Relaxed structures from a DFT study of these cases:
- a 2-atom Al cluster on α-cristobalite SiO2(101) with 4.9 single silanols per nm²
- a single Al adatom on α-cristobalite SiO2(101) with 4.9 single silanols per nm²
- a 3-atom Al cluster on α-cristobalite SiO2(101) with 4.9 single silanols per nm²
- a 4-atom Al cluster on α-cristobalite SiO2(101) with 4.9 single silanols per nm²
- a 5-atom Al cluster on α-cristobalite SiO2(101) with 4.9 single silanols per nm²
- a 6-atom Al cluster on α-cristobalite SiO2(101) with 4.9 single silanols per nm²

They can include metastable forms and reference structures, such as a clean host or a free molecule. Learned potentials proposed many of the starting structures, and made any amorphous part.

A slab (Al2H16O64Si32, net moment 2 μB), relaxed in PBEsol with the first 40 atoms held:
114
Lattice="12.8567 0 0 -2.0524 12.6918 0 0 0 26.8" pbc="T T F"
H 7.08 2.814 2
H 3.353 5.987 2
H -0.375 9.16 2
H 8.755 12.333 2
H 1.73 0.184 2.474
H 10.859 3.357 2.474
H 7.132 6.53 2.474
H 3.405 9.703 2.474
O 5.86 1.102 3.332
O 2.133 4.275 3.332
O 11.262 7.448 3.332
O 7.535 10.621 3.332
Si 6.589 2.542 3.355
Si 2.862 5.715 3.355
Si -0.866 8.888 3.355
Si 8.264 12.061 3.355
Si 2.254 0.294 3.843
O 9.267 0.518 3.774
Si 11.383 3.467 3.843
O 5.539 3.691 3.774
Si 7.656 6.64 3.843
O 1.812 6.864 3.774
Si 3.929 9.813 3.843
O 10.941 10.037 3.774
O 0 2.816 3.898
O 9.129 5.989 3.898
O 5.402 9.162 3.898
O 1.675 12.335 3.898
Si 5.232 0.017 4.345
O 2.383 1.84 4.29
Si 1.505 3.19 4.345
O 11.512 5.013 4.29
Si 10.634 6.363 4.345
O 7.785 8.186 4.29
Si 6.907 9.536 4.345
O 4.058 11.359 4.29
O 7.806 2.578 4.414
O 4.078 5.75 4.414
O 0.351 8.923 4.414
O 9.48 12.096 4.414
Si 9.103 1.716 4.87
O 10.414 2.669 4.881
Si 5.385 4.894 4.862
O 6.686 5.856 4.878
Si 1.654 8.062 4.864
O 2.954 9.027 4.881
Si 10.782 11.237 4.869
O -0.766 12.192 4.882
O 5.207 0.664 5.834
O 10.658 7.006 5.832
O 6.938 10.195 5.822
O 1.535 3.79 5.852
O 8.863 1.154 6.375
O 5.227 4.334 6.372
O 1.473 7.476 6.37
O 10.609 10.674 6.386
O 5.428 8.546 7.215
Si 4.566 0.487 7.306
O 0.027 2.178 7.314
Si 0.867 3.571 7.312
O 9.249 5.303 7.267
Si 10 6.744 7.285
Si 6.244 9.95 7.259
O 1.718 11.748 7.346
O -0.138 4.816 7.597
O 8.953 7.941 7.615
O 5.221 11.164 7.582
O 3.559 1.692 7.674
Si 9.362 1.323 7.918
Si 5.7 4.591 7.91
Si 1.944 7.682 7.914
Si 11.028 10.882 7.946
O 10.832 0.672 8.09
O 7.158 3.956 8.208
O 3.422 7.098 8.201
O -0.343 10.276 8.248
O 9.506 2.881 8.336
O 5.846 6.168 8.262
O 2.057 9.27 8.257
O 5.761 0.504 8.398
Si 12.349 1.129 8.441
Si 8.72 4.296 8.443
O 11.168 6.809 8.413
Si 4.972 7.52 8.401
O 7.399 9.958 8.398
Si 1.217 10.63 8.395
O -1.7 12.442 8.356
O 1.998 3.603 8.473
Si -0.382 5.911 8.773
Si 8.704 9.062 8.767
Si 4.978 12.26 8.758
O 8.335 0.521 8.9
Si 3.379 2.821 8.857
O 4.611 3.875 8.854
O 0.893 6.918 8.885
O 9.984 10.058 8.876
O 5.225 8.245 9.848
O 12.512 1.859 9.887
O 8.995 5.002 9.893
O 1.505 11.221 9.952
O 4.486 11.48 10.121
H 9.93 4.968 10.19
O -0.769 5.167 10.177
H 6.157 8.208 10.159
O 8.294 8.34 10.177
H 2.467 11.39 10.16
O 3.382 2.219 10.349
H -0.376 4.287 10.337
H 4.853 10.585 10.271
H 8.677 7.459 10.355
H 0.028 1.32 10.633
H 2.695 1.606 10.713
Al 0.079 11.697 11.321
Al 1.374 0.777 12.99

A slab (Al2H16O64Si32, net moment 2 μB), relaxed in rev-vdW-DF2 with the first 40 atoms held:
114
Lattice="12.8567 0 0 -2.0524 12.6918 0 0 0 26.8" pbc="T T F"
H 7.08 2.814 2
H 3.353 5.987 2
H -0.375 9.16 2
H 8.755 12.333 2
H 1.73 0.184 2.474
H 10.859 3.357 2.474
H 7.132 6.53 2.474
H 3.405 9.703 2.474
O 5.86 1.102 3.332
O 2.133 4.275 3.332
O 11.262 7.448 3.332
O 7.535 10.621 3.332
Si 6.589 2.542 3.355
Si 2.862 5.715 3.355
Si -0.866 8.888 3.355
Si 8.264 12.061 3.355
Si 2.254 0.294 3.843
O 9.267 0.518 3.774
Si 11.383 3.467 3.843
O 5.539 3.691 3.774
Si 7.656 6.64 3.843
O 1.812 6.864 3.774
Si 3.929 9.813 3.843
O 10.941 10.037 3.774
O 0 2.816 3.898
O 9.129 5.989 3.898
O 5.402 9.162 3.898
O 1.675 12.335 3.898
Si 5.232 0.017 4.345
O 2.383 1.84 4.29
Si 1.505 3.19 4.345
O 11.512 5.013 4.29
Si 10.634 6.363 4.345
O 7.785 8.186 4.29
Si 6.907 9.536 4.345
O 4.058 11.359 4.29
O 7.806 2.578 4.414
O 4.078 5.75 4.414
O 0.351 8.923 4.414
O 9.48 12.096 4.414
Si 9.101 1.713 4.874
O 10.416 2.669 4.892
Si 5.383 4.89 4.867
O 6.687 5.854 4.887
Si 1.652 8.059 4.869
O 2.957 9.026 4.892
Si 10.782 11.235 4.872
O -0.764 12.193 4.893
O 5.212 0.672 5.834
O 10.658 7.012 5.835
O 6.939 10.199 5.827
O 1.54 3.807 5.85
O 8.854 1.13 6.372
O 5.208 4.306 6.369
O 1.455 7.459 6.369
O 10.596 10.651 6.382
O 5.45 8.53 7.228
Si 4.575 0.484 7.311
O 0.053 2.168 7.303
Si 0.873 3.578 7.312
O 9.263 5.295 7.275
Si 10.002 6.747 7.293
Si 6.25 9.947 7.269
O 1.747 11.731 7.345
O -0.149 4.81 7.613
O 8.945 7.937 7.631
O 5.215 11.154 7.6
O 3.549 1.677 7.683
Si 9.393 1.296 7.905
Si 5.716 4.547 7.902
Si 1.966 7.656 7.904
Si 11.057 10.853 7.933
O 10.863 0.624 8.038
O 3.442 7.035 8.143
O 7.177 3.886 8.153
O 5.888 6.128 8.244
O 2.11 9.246 8.245
O -0.314 10.221 8.193
O 9.561 2.859 8.312
O -1.646 12.42 8.336
O 5.774 0.512 8.404
Si 12.376 1.096 8.411
Si 8.732 4.254 8.425
O 11.171 6.815 8.426
Si 4.988 7.47 8.386
O 7.406 9.963 8.415
Si 1.242 10.597 8.381
O 2.007 3.611 8.478
Si -0.376 5.916 8.789
Si 8.715 9.068 8.785
Si 4.993 12.267 8.773
O 8.368 0.511 8.908
Si 3.38 2.811 8.867
O 4.632 3.845 8.87
O 0.913 6.912 8.894
O 10.009 10.053 8.883
O 12.51 1.822 9.867
O 8.949 4.938 9.898
O 5.189 8.168 9.857
O 1.476 11.182 9.951
H 9.861 4.889 10.25
O -0.749 5.185 10.208
H 6.096 8.115 10.22
O 8.324 8.363 10.213
H 2.422 11.368 10.187
O 4.514 11.515 10.159
O 3.359 2.192 10.359
H -0.319 4.332 10.401
H 8.754 7.52 10.437
H 4.911 10.647 10.361
H -0.053 1.274 10.634
H 2.662 1.573 10.677
Al 0.025 11.491 11.436
Al 1.322 0.699 13.041

A slab (Al3H16O64Si32, net moment 1 μB), relaxed in r2SCAN+rVV10 with the first 40 atoms held:
115
Lattice="12.8567 0 0 -2.0524 12.6918 0 0 0 26.8" pbc="T T F"
H 7.08 2.814 2
H 3.353 5.987 2
H -0.375 9.16 2
H 8.755 12.333 2
H 1.73 0.184 2.474
H 10.859 3.357 2.474
H 7.132 6.53 2.474
H 3.405 9.703 2.474
O 5.86 1.102 3.332
O 2.133 4.275 3.332
O 11.262 7.448 3.332
O 7.535 10.621 3.332
Si 6.589 2.542 3.355
Si 2.862 5.715 3.355
Si -0.866 8.888 3.355
Si 8.264 12.061 3.355
Si 2.254 0.294 3.843
O 9.267 0.518 3.774
Si 11.383 3.467 3.843
O 5.539 3.691 3.774
Si 7.656 6.64 3.843
O 1.812 6.864 3.774
Si 3.929 9.813 3.843
O 10.941 10.037 3.774
O 0 2.816 3.898
O 9.129 5.989 3.898
O 5.402 9.162 3.898
O 1.675 12.335 3.898
Si 5.232 0.017 4.345
O 2.383 1.84 4.29
Si 1.505 3.19 4.345
O 11.512 5.013 4.29
Si 10.634 6.363 4.345
O 7.785 8.186 4.29
Si 6.907 9.536 4.345
O 4.058 11.359 4.29
O 7.806 2.578 4.414
O 4.078 5.75 4.414
O 0.351 8.923 4.414
O 9.48 12.096 4.414
Si 5.375 4.893 4.846
Si 1.649 8.067 4.85
Si 9.099 1.718 4.852
O 10.407 2.669 4.867
O 6.682 5.842 4.866
O 2.956 9.015 4.865
Si 10.782 11.242 4.858
O -0.771 12.195 4.861
O 5.277 0.664 5.82
O 1.553 3.817 5.827
O 6.951 10.138 5.84
O 10.662 6.959 5.85
O 8.856 1.149 6.344
O 5.139 4.31 6.33
O 1.42 7.51 6.349
O 10.613 10.719 6.377
O 0.098 2.084 7.174
O 1.897 11.558 7.183
Si 4.664 0.315 7.264
Si 0.905 3.481 7.258
O 9.271 5.276 7.311
Si 10.053 6.693 7.322
O 5.613 8.413 7.309
Si 6.36 9.848 7.313
O -0.113 4.677 7.636
O 3.575 1.44 7.668
O 9.057 7.895 7.709
O 5.306 11.022 7.664
Si 5.686 4.444 7.844
Si 9.392 1.283 7.864
O 3.464 7.001 7.934
Si 1.998 7.652 7.855
Si -1.733 10.894 7.908
O 10.871 0.652 7.96
O 7.157 3.792 7.952
O -0.245 10.295 8.083
Si 12.371 1.1 8.331
O 9.518 2.832 8.323
O 5.802 5.979 8.32
O 2.1 9.191 8.331
O 5.83 0.356 8.378
O 2.068 3.433 8.376
Si 8.663 4.204 8.357
O 11.246 6.659 8.423
Si 4.978 7.373 8.377
O 7.539 9.893 8.412
Si 1.309 10.597 8.356
O -1.646 12.447 8.378
Si 3.41 2.631 8.745
Si -0.265 5.844 8.735
O 8.402 0.47 8.848
O 4.69 3.594 8.793
O 0.99 6.835 8.828
Si 8.865 9.057 8.834
Si 5.074 12.168 8.781
O 10.117 10.076 8.854
O 12.38 1.954 9.72
O 8.767 4.928 9.81
O 5.085 8.087 9.827
O 1.518 11.37 9.783
H 12.141 4.172 10.146
H 3.303 0.903 10.219
O 3.239 1.876 10.224
O -0.353 5.075 10.219
H 2.389 11.266 10.193
O 4.696 11.496 10.21
O 8.743 8.436 10.314
H 8.368 7.557 10.413
H 5.106 10.652 10.434
H 0.119 1.762 10.457
H 8.491 4.445 10.592
H 4.779 7.537 10.582
Al 1.096 4.92 11.708
Al 3.578 5.395 11.757
Al 2.664 2.986 11.889

A slab (Al3H16O64Si32, net moment 1 μB), relaxed in r2SCAN+rVV10 with the first 40 atoms held:
115
Lattice="12.8567 0 0 -2.0524 12.6918 0 0 0 26.8" pbc="T T F"
H 7.08 2.814 2
H 3.353 5.987 2
H -0.375 9.16 2
H 8.755 12.333 2
H 1.73 0.184 2.474
H 10.859 3.357 2.474
H 7.132 6.53 2.474
H 3.405 9.703 2.474
O 5.86 1.102 3.332
O 2.133 4.275 3.332
O 11.262 7.448 3.332
O 7.535 10.621 3.332
Si 6.589 2.542 3.355
Si 2.862 5.715 3.355
Si -0.866 8.888 3.355
Si 8.264 12.061 3.355
Si 2.254 0.294 3.843
O 9.267 0.518 3.774
Si 11.383 3.467 3.843
O 5.539 3.691 3.774
Si 7.656 6.64 3.843
O 1.812 6.864 3.774
Si 3.929 9.813 3.843
O 10.941 10.037 3.774
O 0 2.816 3.898
O 9.129 5.989 3.898
O 5.402 9.162 3.898
O 1.675 12.335 3.898
Si 5.232 0.017 4.345
O 2.383 1.84 4.29
Si 1.505 3.19 4.345
O 11.512 5.013 4.29
Si 10.634 6.363 4.345
O 7.785 8.186 4.29
Si 6.907 9.536 4.345
O 4.058 11.359 4.29
O 7.806 2.578 4.414
O 4.078 5.75 4.414
O 0.351 8.923 4.414
O 9.48 12.096 4.414
Si 9.101 1.72 4.852
O 10.41 2.669 4.866
Si 5.379 4.891 4.851
O 6.68 5.851 4.865
Si 1.648 8.064 4.851
O 2.955 9.015 4.867
Si 10.782 11.24 4.852
O -0.773 12.194 4.867
O 5.259 0.664 5.821
O 1.542 3.795 5.84
O 10.678 7.014 5.822
O 6.91 10.167 5.831
O 8.868 1.162 6.347
O 5.2 4.309 6.344
O 1.428 7.482 6.342
O 10.603 10.67 6.357
O 9.316 5.244 7.187
O 1.851 11.631 7.243
Si 4.641 0.384 7.283
O 0.157 2.119 7.325
Si 0.942 3.534 7.314
Si 10.061 6.675 7.265
O 5.519 8.496 7.299
Si 6.285 9.92 7.297
O 3.593 1.555 7.656
O -0.087 4.735 7.653
O 8.983 7.823 7.662
O 5.298 11.117 7.699
O 10.888 0.647 7.949
Si 9.422 1.313 7.861
Si 5.717 4.498 7.867
Si 1.964 7.65 7.861
Si -1.719 10.847 7.877
O 3.43 6.987 8.008
O 7.203 3.896 8.056
O -0.243 10.242 8.069
O 9.579 2.867 8.298
Si 8.745 4.246 8.34
O 5.828 6.061 8.265
O 2.119 9.204 8.267
O -1.663 12.386 8.344
O 5.817 0.419 8.383
Si 12.388 1.067 8.381
O 2.115 3.562 8.421
O 11.215 6.724 8.39
Si 4.949 7.412 8.357
O 7.522 9.91 8.352
Si 1.305 10.597 8.369
Si 8.828 9.053 8.677
Si 3.438 2.698 8.804
O 4.699 3.712 8.831
Si -0.321 5.869 8.781
O 0.944 6.875 8.849
O 10.122 9.982 8.813
Si 5.069 12.268 8.832
O 8.415 0.55 8.859
O 12.464 1.783 9.838
O 8.928 5.014 9.776
O 5.127 8.116 9.809
O 1.462 11.267 9.84
H 9.793 4.905 10.195
O -0.677 5.189 10.213
H 8.62 7.387 10.234
O 8.548 8.358 10.198
H 2.351 11.302 10.22
O 3.312 2.053 10.276
O 4.705 11.649 10.273
H 3.021 1.14 10.355
H -0.242 4.358 10.432
H 12.088 1.276 10.578
H 4.727 7.738 10.594
H 5.426 11.297 10.84
Al 7.788 9.382 11.693
Al 8.417 11.883 11.881
Al 6.755 10.778 13.392

A slab (Al3H16O64Si32, net moment 1 μB), relaxed in r2SCAN+rVV10 with the first 40 atoms held:
115
Lattice="12.8567 0 0 -2.0524 12.6918 0 0 0 26.8" pbc="T T F"
H 7.08 2.814 2
H 3.353 5.987 2
H -0.375 9.16 2
H 8.755 12.333 2
H 1.73 0.184 2.474
H 10.859 3.357 2.474
H 7.132 6.53 2.474
H 3.405 9.703 2.474
O 5.86 1.102 3.332
O 2.133 4.275 3.332
O 11.262 7.448 3.332
O 7.535 10.621 3.332
Si 6.589 2.542 3.355
Si 2.862 5.715 3.355
Si -0.866 8.888 3.355
Si 8.264 12.061 3.355
Si 2.254 0.294 3.843
O 9.267 0.518 3.774
Si 11.383 3.467 3.843
O 5.539 3.691 3.774
Si 7.656 6.64 3.843
O 1.812 6.864 3.774
Si 3.929 9.813 3.843
O 10.941 10.037 3.774
O 0 2.816 3.898
O 9.129 5.989 3.898
O 5.402 9.162 3.898
O 1.675 12.335 3.898
Si 5.232 0.017 4.345
O 2.383 1.84 4.29
Si 1.505 3.19 4.345
O 11.512 5.013 4.29
Si 10.634 6.363 4.345
O 7.785 8.186 4.29
Si 6.907 9.536 4.345
O 4.058 11.359 4.29
O 7.806 2.578 4.414
O 4.078 5.75 4.414
O 0.351 8.923 4.414
O 9.48 12.096 4.414
Si 9.102 1.718 4.851
O 10.409 2.67 4.867
Si 5.38 4.893 4.852
O 6.681 5.848 4.866
Si 1.651 8.066 4.859
O 2.954 9.021 4.863
Si 10.779 11.238 4.853
O -0.775 12.195 4.865
O 5.265 0.672 5.819
O 1.512 3.811 5.834
O 10.657 6.997 5.828
O 6.933 10.177 5.824
O 8.867 1.138 6.338
O 10.587 10.659 6.348
O 5.2 4.317 6.355
O 1.467 7.522 6.37
O 5.514 8.482 7.235
O 1.786 11.646 7.192
Si 4.617 0.369 7.256
O 0.046 2.196 7.323
Si 0.856 3.595 7.289
O 9.254 5.307 7.261
Si 10.013 6.739 7.284
Si 6.28 9.909 7.27
O 3.565 1.547 7.628
O -0.113 4.828 7.639
O 8.983 7.935 7.63
O 5.248 11.101 7.619
Si 9.392 1.306 7.86
Si 5.715 4.517 7.88
Si 1.96 7.715 7.906
Si 11.077 10.865 7.879
O 10.857 0.655 8.01
O 7.181 3.897 8.111
O 3.433 7.094 8.113
O -0.299 10.261 8.093
O 9.551 2.865 8.261
O 5.802 6.071 8.287
O 2.082 9.277 8.318
O -1.659 12.43 8.26
O 5.766 0.406 8.388
Si 12.37 1.084 8.384
O 2.068 3.585 8.373
Si 8.732 4.254 8.385
O 11.172 6.771 8.407
Si 4.978 7.459 8.383
O 7.446 9.939 8.39
Si 1.238 10.649 8.357
Si 3.391 2.741 8.686
O 8.356 0.532 8.833
O 4.67 3.696 8.821
Si -0.352 5.939 8.807
Si 8.765 9.079 8.761
O 10.045 10.066 8.831
Si 5.031 12.23 8.762
O 0.916 6.942 8.864
O 5.193 8.159 9.834
O 1.424 11.434 9.783
O 12.569 1.599 9.905
O 8.934 4.903 9.86
H 3.195 1.022 10.176
O 3.117 1.996 10.179
H 12.293 2.474 10.2
H 9.824 4.868 10.235
O -0.698 5.226 10.216
H 6.062 8.045 10.24
O 8.408 8.407 10.198
H 2.279 11.309 10.217
O 4.67 11.537 10.186
H 5.079 10.693 10.399
H 8.928 7.656 10.497
H 0.029 4.946 10.829
Al 2.178 2.865 11.699
Al 2.666 5.371 12.109
Al 0.926 4.083 13.382

A slab (Al3H16O64Si32, net moment 1 μB), relaxed in r2SCAN+rVV10 with the first 40 atoms held:
115
Lattice="12.8567 0 0 -2.0524 12.6918 0 0 0 26.8" pbc="T T F"
H 7.08 2.814 2
H 3.353 5.987 2
H -0.375 9.16 2
H 8.755 12.333 2
H 1.73 0.184 2.474
H 10.859 3.357 2.474
H 7.132 6.53 2.474
H 3.405 9.703 2.474
O 5.86 1.102 3.332
O 2.133 4.275 3.332
O 11.262 7.448 3.332
O 7.535 10.621 3.332
Si 6.589 2.542 3.355
Si 2.862 5.715 3.355
Si -0.866 8.888 3.355
Si 8.264 12.061 3.355
Si 2.254 0.294 3.843
O 9.267 0.518 3.774
Si 11.383 3.467 3.843
O 5.539 3.691 3.774
Si 7.656 6.64 3.843
O 1.812 6.864 3.774
Si 3.929 9.813 3.843
O 10.941 10.037 3.774
O 0 2.816 3.898
O 9.129 5.989 3.898
O 5.402 9.162 3.898
O 1.675 12.335 3.898
Si 5.232 0.017 4.345
O 2.383 1.84 4.29
Si 1.505 3.19 4.345
O 11.512 5.013 4.29
Si 10.634 6.363 4.345
O 7.785 8.186 4.29
Si 6.907 9.536 4.345
O 4.058 11.359 4.29
O 7.806 2.578 4.414
O 4.078 5.75 4.414
O 0.351 8.923 4.414
O 9.48 12.096 4.414
Si 1.651 8.062 4.849
Si 9.099 1.718 4.85
O 10.408 2.668 4.867
Si 5.379 4.892 4.853
O 6.679 5.851 4.863
O 2.95 9.024 4.866
Si 10.783 11.239 4.858
O -0.772 12.196 4.865
O 5.233 0.666 5.82
O 1.536 3.825 5.827
O 10.647 7.005 5.827
O 6.934 10.187 5.82
O 8.849 1.136 6.336
O 1.46 7.458 6.336
O 5.205 4.318 6.35
O 10.636 10.681 6.372
O 5.44 8.554 7.227
Si 4.568 0.492 7.274
O 0.028 2.223 7.252
Si 0.864 3.612 7.277
O 9.206 5.358 7.274
Si 9.987 6.777 7.279
Si 6.246 9.957 7.255
O 1.711 11.769 7.303
O 3.577 1.713 7.601
O -0.136 4.846 7.579
O 8.98 7.998 7.613
O 5.234 11.175 7.575
Si 9.366 1.339 7.856
Si 5.678 4.561 7.883
Si 1.939 7.694 7.864
Si 11.057 10.926 7.921
O 10.832 0.691 8.01
O 7.14 3.933 8.148
O 3.411 7.101 8.133
O 9.511 2.903 8.226
O 5.816 6.137 8.215
O 2.05 9.283 8.157
Si 12.34 1.163 8.349
O -0.327 10.33 8.254
O -1.696 12.495 8.285
O 5.749 0.487 8.376
O 2.005 3.623 8.419
Si 8.693 4.288 8.389
O 11.153 6.808 8.403
Si 4.958 7.493 8.362
O 7.396 9.967 8.393
Si 1.239 10.65 8.363
Si -0.378 5.943 8.747
Si 4.997 12.292 8.724
O 8.341 0.564 8.847
Si 3.357 2.803 8.797
O 4.604 3.837 8.839
O 0.884 6.957 8.84
Si 8.73 9.125 8.752
O 9.992 10.135 8.844
O 12.465 1.929 9.777
O 5.178 8.168 9.828
O 8.933 4.918 9.869
O 1.621 11.211 9.888
H 2.586 11.312 10.042
O 4.565 11.549 10.117
O 3.197 2.069 10.204
H 9.841 4.885 10.2
O -0.715 5.202 10.155
H 6.07 8.094 10.195
O 8.375 8.433 10.181
H -0.314 4.338 10.31
H 5.009 10.726 10.353
H 8.894 7.677 10.47
H -0.215 1.419 10.588
H -0.69 12.203 10.976
Al 2.448 1.129 11.418
Al 0.651 11.092 11.842
Al -1.269 12.543 12.733

A slab (Al3H16O64Si32, net moment 1 μB), relaxed in r2SCAN+rVV10 with the first 40 atoms held:
115
Lattice="12.8567 0 0 -2.0524 12.6918 0 0 0 26.8" pbc="T T F"
H 7.08 2.814 2
H 3.353 5.987 2
H -0.375 9.16 2
H 8.755 12.333 2
H 1.73 0.184 2.474
H 10.859 3.357 2.474
H 7.132 6.53 2.474
H 3.405 9.703 2.474
O 5.86 1.102 3.332
O 2.133 4.275 3.332
O 11.262 7.448 3.332
O 7.535 10.621 3.332
Si 6.589 2.542 3.355
Si 2.862 5.715 3.355
Si -0.866 8.888 3.355
Si 8.264 12.061 3.355
Si 2.254 0.294 3.843
O 9.267 0.518 3.774
Si 11.383 3.467 3.843
O 5.539 3.691 3.774
Si 7.656 6.64 3.843
O 1.812 6.864 3.774
Si 3.929 9.813 3.843
O 10.941 10.037 3.774
O 0 2.816 3.898
O 9.129 5.989 3.898
O 5.402 9.162 3.898
O 1.675 12.335 3.898
Si 5.232 0.017 4.345
O 2.383 1.84 4.29
Si 1.505 3.19 4.345
O 11.512 5.013 4.29
Si 10.634 6.363 4.345
O 7.785 8.186 4.29
Si 6.907 9.536 4.345
O 4.058 11.359 4.29
O 7.806 2.578 4.414
O 4.078 5.75 4.414
O 0.351 8.923 4.414
O 9.48 12.096 4.414
Si 9.105 1.722 4.843
Si 5.378 4.891 4.846
Si 1.655 8.063 4.848
O 10.409 2.674 4.861
O 6.676 5.851 4.863
O 2.95 9.028 4.862
Si 10.773 11.239 4.856
O -0.772 12.183 4.864
O 5.279 0.623 5.839
O 1.523 3.808 5.838
O 10.675 7 5.826
O 6.895 10.183 5.822
O 8.888 1.156 6.331
O 5.189 4.296 6.335
O 1.517 7.451 6.333
O 10.529 10.697 6.361
O 9.195 5.335 7.207
Si 4.638 0.449 7.302
O 0.149 2.128 7.316
Si 0.901 3.56 7.305
Si 10.007 6.733 7.267
O 5.48 8.581 7.338
Si 6.273 9.998 7.295
O 1.679 11.793 7.327
O 3.667 1.704 7.584
O 8.994 7.944 7.605
O -0.148 4.74 7.654
O 5.277 11.199 7.669
Si 9.43 1.365 7.84
Si 5.713 4.519 7.848
Si 1.967 7.708 7.87
Si 11.031 10.848 7.892
O 10.885 0.692 7.984
O -0.348 10.204 8.008
O 7.172 3.874 8.066
O 2.066 9.304 8.118
O 9.604 2.933 8.216
O 5.858 6.101 8.157
O 3.442 7.101 8.161
Si 8.712 4.272 8.335
Si 1.172 10.616 8.293
O 5.763 0.401 8.45
Si 12.396 1.086 8.405
O 2.078 3.613 8.416
O 11.148 6.695 8.409
Si 4.994 7.437 8.354
O 7.477 9.985 8.365
O -1.686 12.386 8.363
Si 8.742 9.066 8.744
O 8.373 0.672 8.824
Si 3.423 2.782 8.761
Si -0.343 5.899 8.771
O 0.887 6.944 8.779
Si 5.089 12.32 8.845
O 4.659 3.825 8.853
O 10.044 10.014 8.867
O 8.875 4.952 9.806
O 12.526 1.688 9.899
O 5.307 7.951 9.923
O 1.346 11.142 9.876
O 3.268 1.899 10.115
H 12.377 2.624 10.061
H 6.261 8.064 10.132
O 8.273 8.334 10.128
H 1.18 12.083 10.054
O -0.508 5.173 10.215
H 9.7 4.792 10.275
O 5.077 11.722 10.326
H 8.729 7.528 10.391
H 4.426 11.071 10.662
H 3.062 2.326 10.949
H -0.041 5.601 10.964
Al 3.984 8.447 11.377
Al 2.083 9.968 11.432
Al 1.705 7.527 12.004

A slab (Al3H16O64Si32, net moment 1 μB), relaxed in r2SCAN+rVV10 with the first 40 atoms held:
115
Lattice="12.8567 0 0 -2.0524 12.6918 0 0 0 26.8" pbc="T T F"
H 7.08 2.814 2
H 3.353 5.987 2
H -0.375 9.16 2
H 8.755 12.333 2
H 1.73 0.184 2.474
H 10.859 3.357 2.474
H 7.132 6.53 2.474
H 3.405 9.703 2.474
O 5.86 1.102 3.332
O 2.133 4.275 3.332
O 11.262 7.448 3.332
O 7.535 10.621 3.332
Si 6.589 2.542 3.355
Si 2.862 5.715 3.355
Si -0.866 8.888 3.355
Si 8.264 12.061 3.355
Si 2.254 0.294 3.843
O 9.267 0.518 3.774
Si 11.383 3.467 3.843
O 5.539 3.691 3.774
Si 7.656 6.64 3.843
O 1.812 6.864 3.774
Si 3.929 9.813 3.843
O 10.941 10.037 3.774
O 0 2.816 3.898
O 9.129 5.989 3.898
O 5.402 9.162 3.898
O 1.675 12.335 3.898
Si 5.232 0.017 4.345
O 2.383 1.84 4.29
Si 1.505 3.19 4.345
O 11.512 5.013 4.29
Si 10.634 6.363 4.345
O 7.785 8.186 4.29
Si 6.907 9.536 4.345
O 4.058 11.359 4.29
O 7.806 2.578 4.414
O 4.078 5.75 4.414
O 0.351 8.923 4.414
O 9.48 12.096 4.414
Si 9.1 1.716 4.849
Si 5.379 4.892 4.849
Si 1.651 8.068 4.85
O 10.405 2.671 4.867
O 6.681 5.848 4.866
O 2.957 9.017 4.865
Si 10.781 11.24 4.857
O -0.774 12.196 4.861
O 5.29 0.68 5.812
O 1.494 3.826 5.83
O 10.644 6.995 5.831
O 6.937 10.15 5.835
O 8.863 1.113 6.326
O 5.195 4.301 6.342
O 1.45 7.512 6.355
O 10.619 10.679 6.362
O 1.901 11.594 7.174
Si 4.674 0.347 7.257
O 0.122 2.134 7.313
Si 0.913 3.536 7.305
O 9.307 5.315 7.33
Si 10.039 6.757 7.306
Si 6.356 9.892 7.316
O 5.628 8.45 7.355
O 3.593 1.48 7.651
O -0.078 4.738 7.744
O 9.022 7.942 7.693
O 5.301 11.063 7.667
Si 9.437 1.266 7.831
O 10.9 0.604 7.925
Si 5.744 4.453 7.856
Si 2.032 7.684 7.857
Si -1.702 10.872 7.883
O 7.222 3.828 8.022
O 3.491 7.019 7.97
O -0.214 10.266 8.052
O 9.592 2.827 8.22
O 2.146 3.522 8.345
O 5.84 5.996 8.305
O 2.159 9.231 8.301
Si 1.327 10.614 8.337
O -1.602 12.428 8.305
O 5.837 0.399 8.373
Si 12.381 1.062 8.383
Si 8.757 4.198 8.357
O 11.257 6.784 8.375
Si 5.009 7.38 8.4
O 7.547 9.972 8.401
Si 3.447 2.673 8.726
O 8.425 0.505 8.84
O 4.752 3.602 8.81
Si -0.277 5.965 8.763
O 1.011 6.909 8.848
Si 8.855 9.108 8.821
O 10.159 10.055 8.85
Si 5.086 12.221 8.778
O 8.995 4.838 9.841
O 1.515 11.384 9.769
O 12.268 1.686 9.862
O 5.155 8.038 9.879
H 3.278 0.946 10.201
O 3.225 1.919 10.203
H 2.383 11.285 10.187
O 4.698 11.576 10.219
O -0.561 5.397 10.312
O 8.68 8.497 10.304
H 0.139 2.093 10.363
H 11.352 5.315 10.525
H 7.829 8.107 10.52
H 5.193 10.812 10.529
H 8.619 4.378 10.596
H 4.739 7.521 10.603
Al 0.804 4.771 11.707
Al 2.568 3.024 11.814
Al 3.228 5.49 11.792
